Relaxed crystal structures

YCl2 (R3m), relaxed in r2SCAN+D4:
{"group": "R3m", "cell": {"a": 3.705, "c": 19.601}, "sites": [["Y", "3a", 0, 0, 0], ["Cl", "3a", 0, 0, 0.2455], ["Cl", "3a", 0, 0, 0.4212]]}

Ho2Te5 (Cmcm), relaxed in r2SCAN+D4:
{"group": "Cmcm", "cell": {"a": 4.351, "b": 43.369, "c": 4.339}, "sites": [["Ho", "4c", 0, 0.0994, 0.25], ["Ho", "4c", 0, 0.3071, 0.25], ["Te", "4c", 0, 0.1733, 0.25], ["Te", "4c", 0, 0.3787, 0.25], ["Te", "4c", 0, 0.5435, 0.25], ["Te", "4c", 0, 0.7502, 0.25], ["Te", "4c", 0, 0.9566, 0.25]]}

Ho2Te5 (Cmcm), relaxed in rev-vdW-DF2:
{"group": "Cmcm", "cell": {"a": 4.355, "b": 43, "c": 4.344}, "sites": [["Ho", "4c", 0, 0.0988, 0.25], ["Ho", "4c", 0, 0.3071, 0.25], ["Te", "4c", 0, 0.173, 0.25], ["Te", "4c", 0, 0.3793, 0.25], ["Te", "4c", 0, 0.5425, 0.25], ["Te", "4c", 0, 0.7502, 0.25], ["Te", "4c", 0, 0.9576, 0.25]]}

Y3N2 (Fddd), relaxed in r2SCAN+D4:
{"group": "Fddd", "origin": 2, "cell": {"a": 9.91, "b": 6.988, "c": 20.927}, "sites": [["N", "16g", 0.125, 0.125, 0.0425], ["N", "16g", 0.125, 0.125, 0.3737], ["Y", "16f", 0.125, 0.3632, 0.125], ["Y", "32h", 0.3656, 0.1304, 0.0452]]}
